Relaxed structures: P4/nmm Ba2OTe(001) on I41/amd BaCu2O2(001)

5 cells of Ba2OTe(001) on 4 of BaCu2O2(001), with [2-10] along [100]; the film is strained by +1.0% and +1.0% in the plane and −0.2% along its normal. The learned potential PET-MAD placed the film on the substrate, for up to three pairs of terminations. DFT then relaxed up to 6 Å on each side of the interface, with the rest of the substrate held and the rest of the film rigid, and the same atoms of each slab alone.

The interface (72 Ba, 64 Cu, 84 O and 20 Te atoms), relaxed in r2SCAN+rVV10:
240
Lattice="11.3854 0 0 0 11.3854 0 0 0 50.4" pbc="T T F"
O 5.657 0.018 6.813
O 11.35 0.018 6.813
Cu 5.679 1.821 6.842
Cu 11.372 1.821 6.842
Ba 2.846 5.625 6.777
Ba 8.539 5.625 6.777
O 5.657 5.711 6.813
O 11.35 5.711 6.813
Cu 5.679 7.514 6.842
Cu 11.372 7.514 6.842
Ba 2.846 11.318 6.777
Ba 8.539 11.318 6.777
O 2.84 2.892 7.193
O 8.533 2.892 7.193
O 2.84 8.584 7.193
O 8.533 8.584 7.193
Cu 1.48 2.893 8.386
Cu 4.196 2.895 8.392
Cu 7.173 2.893 8.386
Cu 9.888 2.895 8.392
Cu 1.48 8.586 8.386
Cu 4.196 8.588 8.392
Cu 7.173 8.586 8.386
Cu 9.888 8.588 8.392
Ba 5.687 0.007 9.417
Ba 11.38 0.007 9.417
Ba 5.687 5.7 9.417
Ba 11.38 5.7 9.417
O 2.843 0.006 9.495
O 8.535 0.006 9.495
O 5.687 2.953 9.454
O 11.38 2.953 9.454
O 2.843 5.698 9.495
O 8.535 5.698 9.495
O 5.687 8.646 9.454
O 11.38 8.646 9.454
Cu 2.845 4.246 10.641
Cu 8.537 4.246 10.641
Cu 2.845 9.939 10.641
Cu 8.537 9.939 10.641
Cu 2.845 1.444 10.653
Cu 8.538 1.444 10.653
Cu 2.845 7.136 10.653
Cu 8.538 7.136 10.653
O 2.846 2.846 11.853
O 8.539 2.846 11.853
O 2.846 8.539 11.853
O 8.539 8.539 11.853
Ba 0 2.846 11.957
Ba 5.693 2.846 11.957
Ba 0 8.539 11.957
Ba 5.693 8.539 11.957
O 0 0 12.06
O 5.693 0 12.06
O 0 5.693 12.06
O 5.693 5.693 12.06
Cu 1.423 0 13.21
Cu 4.269 0 13.21
Cu 7.116 0 13.21
Cu 9.962 0 13.21
Cu 1.423 5.693 13.21
Cu 4.269 5.693 13.21
Cu 7.116 5.693 13.21
Cu 9.962 5.693 13.21
O 2.846 0 14.36
O 8.539 0 14.36
O 2.846 5.693 14.36
O 8.539 5.693 14.36
Ba 2.846 2.846 14.463
Ba 8.539 2.846 14.463
Ba 2.846 8.539 14.463
Ba 8.539 8.539 14.463
O 0 2.846 14.567
O 5.693 2.846 14.567
O 0 8.539 14.567
O 5.693 8.539 14.567
Cu 0 1.423 15.717
Cu 5.693 1.423 15.717
Cu 0 4.269 15.717
Cu 5.693 4.269 15.717
Cu 0 7.116 15.717
Cu 5.693 7.116 15.717
Cu 0 9.962 15.717
Cu 5.693 9.962 15.717
O 0 0 16.866
O 5.693 0 16.866
O 0 5.693 16.866
O 5.693 5.693 16.866
Ba 2.846 0 16.97
Ba 8.539 0 16.97
Ba 2.846 5.693 16.97
Ba 8.539 5.693 16.97
O 2.846 2.846 17.074
O 8.539 2.846 17.074
O 2.846 8.539 17.074
O 8.539 8.539 17.074
Cu 1.423 2.846 18.223
Cu 4.269 2.846 18.223
Cu 7.116 2.846 18.223
Cu 9.962 2.846 18.223
Cu 1.423 8.539 18.223
Cu 4.269 8.539 18.223
Cu 7.116 8.539 18.223
Cu 9.962 8.539 18.223
O 0 2.846 19.373
O 5.693 2.846 19.373
O 0 8.539 19.373
O 5.693 8.539 19.373
Ba 0 0 19.477
Ba 5.693 0 19.477
Ba 0 5.693 19.477
Ba 5.693 5.693 19.477
O 2.846 0 19.58
O 8.539 0 19.58
O 2.846 5.693 19.58
O 8.539 5.693 19.58
Cu 2.887 1.439 20.693
Cu 8.578 1.428 20.692
Cu 2.895 4.256 20.702
Cu 8.576 4.26 20.718
Cu 2.791 7.133 20.704
Cu 8.483 7.101 20.729
Cu 8.475 9.933 20.673
Cu 2.786 9.957 20.693
O 8.615 2.819 21.846
O 8.392 8.541 21.838
O 2.734 8.565 21.848
O 2.937 2.836 21.857
Ba 5.582 8.598 21.938
Ba 0.152 2.82 22.045
Ba 5.754 2.772 22.032
O 5.6 5.696 22
O 0.346 5.816 22.017
Ba 11.209 8.629 22.08
O 5.709 11.372 22.276
O 11.305 0.021 22.388
Cu 7.22 5.479 22.774
Cu 10.162 5.62 22.877
Cu 1.656 5.847 23.275
Cu 4.368 5.814 23.331
Cu 4.3 0.037 23.443
Cu 1.335 0.128 23.536
Cu 7.045 11.31 23.549
Cu 9.949 11.348 23.664
O 8.687 5.377 23.862
Ba 8.044 7.843 24.348
Ba 8.726 2.82 24.388
Ba 2.844 8.644 24.361
Ba 3.102 3.133 24.474
O 2.991 5.915 24.539
O 5.328 8.305 24.527
O 10.289 8.835 24.473
O 2.854 0.138 24.555
O 0.453 3.208 24.603
O 6.027 3.175 24.611
O 8.42 0.055 24.717
Cu 11.362 1.538 25.289
Cu 6.556 4.819 25.303
Cu 5.629 10.012 25.264
Cu 0.035 8.289 25.705
Ba 0.116 4.782 26.843
Ba 4.556 6.847 26.975
Ba 9.045 9.893 26.965
Ba 6.534 2.239 27.131
Ba 2.257 0.194 27.185
Te 7.847 5.774 27.282
Te 10.307 1.505 27.609
Te 1.307 8.142 27.711
Te 5.576 10.411 27.705
Te 3.353 3.536 27.799
O 11.324 4.836 29.438
O 9.079 9.399 29.449
O 4.553 6.997 29.505
O 2.23 0.173 29.643
O 6.8 2.452 29.58
Ba 10.242 7.082 30.333
Ba 1.079 2.533 30.434
Ba 9.081 3.664 30.356
Ba 5.661 4.743 30.432
Ba 2.255 5.87 30.421
Ba 6.827 8.17 30.354
Ba 7.924 0.229 30.508
Ba 4.472 1.342 30.524
Ba 3.418 9.265 30.476
Ba 11.355 10.474 30.479
O 10.217 1.351 31.316
O 3.386 3.628 31.316
O 7.94 5.905 31.316
O 1.109 8.182 31.316
O 5.663 10.459 31.316
Te 2.249 0.212 33.402
Te 6.804 2.489 33.402
Te 11.358 4.766 33.402
Te 4.527 7.043 33.402
Te 9.081 9.32 33.402
Ba 10.218 1.351 33.753
Ba 3.387 3.628 33.753
Ba 7.941 5.905 33.753
Ba 1.11 8.182 33.753
Ba 5.664 10.459 33.753
Ba 2.247 0.212 37.075
Ba 6.801 2.489 37.075
Ba 11.355 4.766 37.075
Ba 4.524 7.043 37.075
Ba 9.078 9.32 37.075
Te 10.217 1.35 37.425
Te 3.386 3.627 37.425
Te 7.94 5.904 37.425
Te 1.109 8.182 37.425
Te 5.663 10.459 37.425
O 2.248 0.212 39.512
O 6.803 2.489 39.512
O 11.357 4.766 39.512
O 4.526 7.043 39.512
O 9.08 9.32 39.512
Ba 7.938 0.214 40.38
Ba 4.522 1.35 40.376
Ba 1.106 2.49 40.38
Ba 9.076 3.627 40.376
Ba 5.66 4.768 40.38
Ba 2.245 5.904 40.376
Ba 10.215 7.045 40.38
Ba 6.799 8.181 40.376
Ba 3.384 9.322 40.38
Ba 11.353 10.458 40.376
O 10.223 1.355 41.268
O 3.392 3.633 41.268
O 7.946 5.91 41.268
O 1.115 8.187 41.268
O 5.669 10.464 41.268
Te 2.254 0.213 43.325
Te 6.809 2.49 43.325
Te 11.363 4.767 43.325
Te 4.532 7.044 43.325
Te 9.086 9.322 43.325
Ba 10.223 1.352 43.643
Ba 3.391 3.629 43.643
Ba 7.946 5.906 43.643
Ba 1.114 8.183 43.643
Ba 5.668 10.46 43.643

The strained slab of P4/nmm Ba2OTe(001) alone (40 Ba, 20 O and 20 Te atoms), relaxed in r2SCAN+rVV10:
80
Lattice="11.3854 0 0 0 11.3854 0 0 0 30.24" pbc="T T F"
Ba 2.255 0.216 6.89
Ba 6.807 2.491 6.892
Ba 11.361 4.769 6.892
Ba 4.529 7.047 6.89
Ba 9.085 9.323 6.89
Te 10.225 1.353 7.208
Te 3.391 3.63 7.208
Te 7.945 5.907 7.208
Te 1.115 8.184 7.207
Te 5.67 10.461 7.206
O 2.256 0.215 9.269
O 6.806 2.495 9.269
O 11.361 4.772 9.269
O 4.529 7.051 9.267
O 9.083 9.325 9.268
Ba 7.94 0.213 10.157
Ba 4.526 1.357 10.157
Ba 1.107 2.494 10.157
Ba 9.077 3.634 10.158
Ba 5.661 4.771 10.158
Ba 2.248 5.911 10.157
Ba 10.216 7.047 10.156
Ba 6.8 8.187 10.154
Ba 3.384 9.325 10.156
Ba 11.359 10.466 10.155
O 10.213 1.353 11.023
O 3.382 3.63 11.023
O 7.936 5.907 11.023
O 1.105 8.184 11.023
O 5.659 10.461 11.023
Te 2.245 0.214 13.109
Te 6.799 2.491 13.109
Te 11.354 4.768 13.109
Te 4.522 7.045 13.109
Te 9.076 9.322 13.109
Ba 10.214 1.353 13.46
Ba 3.382 3.63 13.46
Ba 7.937 5.907 13.46
Ba 1.105 8.184 13.46
Ba 5.66 10.461 13.46
Ba 2.242 0.214 16.782
Ba 6.796 2.491 16.782
Ba 11.351 4.768 16.782
Ba 4.519 7.045 16.782
Ba 9.074 9.322 16.782
Te 10.213 1.352 17.133
Te 3.382 3.629 17.133
Te 7.936 5.906 17.133
Te 1.105 8.184 17.133
Te 5.659 10.46 17.133
O 2.244 0.214 19.219
O 6.798 2.491 19.219
O 11.353 4.768 19.219
O 4.521 7.045 19.219
O 9.075 9.322 19.219
Ba 7.933 0.215 20.088
Ba 4.518 1.352 20.084
Ba 1.102 2.492 20.088
Ba 9.072 3.629 20.084
Ba 5.656 4.77 20.088
Ba 2.241 5.906 20.084
Ba 10.21 7.047 20.088
Ba 6.795 8.183 20.084
Ba 3.379 9.324 20.088
Ba 11.349 10.46 20.084
O 10.219 1.357 20.975
O 3.388 3.635 20.975
O 7.942 5.912 20.975
O 1.11 8.189 20.975
O 5.665 10.466 20.975
Te 2.25 0.215 23.032
Te 6.804 2.492 23.032
Te 11.358 4.769 23.032
Te 4.527 7.046 23.032
Te 9.081 9.323 23.032
Ba 10.218 1.354 23.35
Ba 3.387 3.631 23.35
Ba 7.941 5.908 23.35
Ba 1.11 8.185 23.35
Ba 5.664 10.462 23.35
